Relaxed structures: Im-3m Nb(110) on P-3m1 La2O2S(0001)

11 cells of Nb(110) on 6 of La2O2S(0001), with [1-1-2] along [11-20]; the film is strained by +3.6% and −2.9% in the plane and −0.9% along its normal. The learned potential PET-MAD placed the film on the substrate, for up to three pairs of terminations. DFT then relaxed up to 6 Å on each side of the interface, with the rest of the substrate held and the rest of the film rigid, and the same atoms of each slab alone.

The interface (La36Nb55O36S18), relaxed in r2SCAN+rVV10:
145
Lattice="-8.0848 0 0 2.0212 -10.5025 0 0 0 44.8" pbc="T T F"
O -6.069 -8.172 7.249
O -2.027 -8.172 7.249
O -4.048 -4.671 7.249
O -0.005 -4.671 7.249
O -6.069 -1.171 7.249
O -2.026 -1.171 7.249
La -4.048 -9.338 7.818
La -0.006 -9.338 7.818
La -6.07 -5.838 7.818
La -2.027 -5.838 7.818
La -4.048 -2.337 7.818
La -0.006 -2.337 7.818
S -4.047 -7.001 9.785
S -0.005 -7.001 9.785
S -6.069 -3.5 9.785
S -2.026 -3.5 9.785
S -4.047 0 9.785
S -0.005 0 9.785
La -6.07 -8.172 11.742
La -2.028 -8.172 11.742
La -4.049 -4.671 11.742
La -0.007 -4.671 11.742
La -6.071 -1.17 11.742
La -2.028 -1.17 11.742
O -4.042 -9.336 12.374
O 0 -9.336 12.374
O -6.064 -5.835 12.374
O -2.021 -5.835 12.374
O -4.042 -2.334 12.374
O 0 -2.334 12.374
O -6.064 -8.169 14.155
O -2.021 -8.169 14.155
O -4.042 -4.668 14.155
O 0 -4.668 14.155
O -6.064 -1.167 14.155
O -2.021 -1.167 14.155
La -4.042 -9.336 14.789
La 0 -9.336 14.789
La -6.064 -5.835 14.789
La -2.021 -5.835 14.789
La -4.042 -2.334 14.789
La 0 -2.334 14.789
S -4.042 -7.002 16.73
S 0 -7.002 16.73
S -6.064 -3.501 16.73
S -2.021 -3.501 16.73
S -4.042 0 16.73
S 0 0 16.73
La -6.064 -8.169 18.672
La -2.021 -8.169 18.672
La -4.042 -4.668 18.672
La 0 -4.668 18.672
La -6.064 -1.167 18.672
La -2.021 -1.167 18.672
O -4.042 -9.336 19.306
O 0 -9.336 19.306
O -6.064 -5.835 19.306
O -2.021 -5.835 19.306
O -4.042 -2.334 19.306
O 0 -2.334 19.306
O -6.064 -8.169 21.086
O -2.021 -8.169 21.086
O -4.042 -4.668 21.086
O 0 -4.668 21.086
O -6.064 -1.167 21.086
O -2.021 -1.167 21.086
La -4.043 -9.329 21.718
La 0.001 -9.333 21.713
La -6.063 -5.839 21.727
La -2.021 -5.838 21.726
La -4.04 -2.337 21.712
La -0.003 -2.33 21.709
S -6.046 -3.505 23.646
S -4.015 -0.001 23.643
S 1.994 -10.483 23.671
S -0.004 -7.054 23.663
S -4.035 -6.976 23.726
S -2.041 -3.48 23.667
La -0.032 -4.611 25.471
La -6.066 -1.204 25.474
La -2.084 -8.274 25.569
La -6.05 -8.111 25.638
La -2.005 -1.152 25.567
La -3.999 -4.638 25.765
O -6.164 -5.72 26.149
O -3.999 -2.193 26.121
O -4.133 -9.402 26.2
O -1.802 -6.045 26.198
O -0.066 -2.246 26.803
O 0.262 -9.482 26.943
Nb -4.023 -10.005 28.237
Nb -1.394 -6.193 28.2
Nb -6.55 -5.547 28.181
Nb -3.965 -1.763 28.168
Nb -1.14 -3.447 28.438
Nb -6.596 -2.54 28.436
Nb -0.864 -0.62 28.401
Nb -1.35 -9.337 28.477
Nb 1.249 -8.245 28.588
Nb -4.095 -7.333 28.703
Nb -3.843 -4.488 28.817
Nb -0.227 -10.193 30.726
Nb -5.534 -9.25 30.748
Nb -0.025 -7.296 30.721
Nb 0.143 -4.418 30.694
Nb -2.412 -2.511 30.706
Nb -7.73 -1.577 30.707
Nb -4.984 -0.649 30.71
Nb -2.78 -8.295 30.762
Nb -5.375 -6.363 30.816
Nb -2.57 -5.412 30.807
Nb -5.192 -3.467 30.78
Nb -4.263 -10.174 33.04
Nb -1.506 -9.219 33.04
Nb 1.25 -8.265 33.04
Nb -4.079 -7.31 33.04
Nb -1.323 -6.355 33.04
Nb -6.651 -5.4 33.04
Nb -3.895 -4.446 33.04
Nb -1.139 -3.491 33.04
Nb -6.467 -2.536 33.04
Nb -3.711 -1.581 33.04
Nb -0.955 -0.626 33.04
Nb -0.219 -10.171 35.362
Nb -5.547 -9.216 35.362
Nb -2.791 -8.261 35.362
Nb -0.035 -7.306 35.362
Nb -5.364 -6.352 35.362
Nb -2.608 -5.397 35.362
Nb 0.149 -4.442 35.362
Nb -5.18 -3.487 35.362
Nb -2.424 -2.533 35.362
Nb -7.753 -1.578 35.362
Nb -4.996 -0.623 35.362
Nb -4.262 -10.168 37.574
Nb -1.506 -9.214 37.574
Nb 1.25 -8.259 37.574
Nb -4.079 -7.304 37.574
Nb -1.322 -6.349 37.574
Nb -6.651 -5.395 37.574
Nb -3.895 -4.44 37.574
Nb -1.139 -3.485 37.574
Nb -6.467 -2.53 37.574
Nb -3.711 -1.576 37.574
Nb -0.955 -0.621 37.574

The strained slab of Im-3m Nb(110) alone (Nb55), relaxed in r2SCAN+rVV10:
55
Lattice="-8.0848 0 0 2.0212 -10.5025 0 0 0 22.4" pbc="T T F"
Nb -4.251 -10.183 6.651
Nb -1.496 -9.233 6.653
Nb 1.261 -8.272 6.651
Nb -4.068 -7.324 6.653
Nb -1.309 -6.36 6.652
Nb -6.642 -5.418 6.652
Nb -3.883 -4.453 6.654
Nb -1.126 -3.504 6.652
Nb -6.456 -2.546 6.653
Nb -3.701 -1.593 6.652
Nb -0.944 -0.638 6.654
Nb -0.205 -10.187 8.866
Nb -5.534 -9.231 8.866
Nb -2.777 -8.277 8.866
Nb -0.021 -7.322 8.866
Nb -5.35 -6.369 8.866
Nb -2.594 -5.412 8.866
Nb 0.163 -4.459 8.867
Nb -5.167 -3.503 8.866
Nb -2.41 -2.549 8.866
Nb -7.739 -1.593 8.866
Nb -4.983 -0.639 8.866
Nb -4.244 -10.191 11.203
Nb -1.488 -9.236 11.203
Nb 1.268 -8.282 11.203
Nb -4.06 -7.327 11.203
Nb -1.304 -6.372 11.203
Nb -6.633 -5.417 11.203
Nb -3.876 -4.463 11.203
Nb -1.12 -3.508 11.203
Nb -6.449 -2.553 11.203
Nb -3.693 -1.598 11.203
Nb -0.937 -0.643 11.203
Nb -0.2 -10.188 13.524
Nb -5.529 -9.233 13.524
Nb -2.773 -8.278 13.524
Nb -0.017 -7.323 13.524
Nb -5.345 -6.369 13.524
Nb -2.589 -5.414 13.524
Nb 0.167 -4.459 13.524
Nb -5.162 -3.504 13.524
Nb -2.405 -2.55 13.524
Nb -7.734 -1.595 13.524
Nb -4.978 -0.64 13.524
Nb -4.244 -10.185 15.737
Nb -1.488 -9.231 15.737
Nb 1.269 -8.276 15.737
Nb -4.06 -7.321 15.737
Nb -1.304 -6.366 15.737
Nb -6.632 -5.412 15.737
Nb -3.876 -4.457 15.737
Nb -1.12 -3.502 15.737
Nb -6.449 -2.547 15.737
Nb -3.692 -1.593 15.737
Nb -0.936 -0.638 15.737
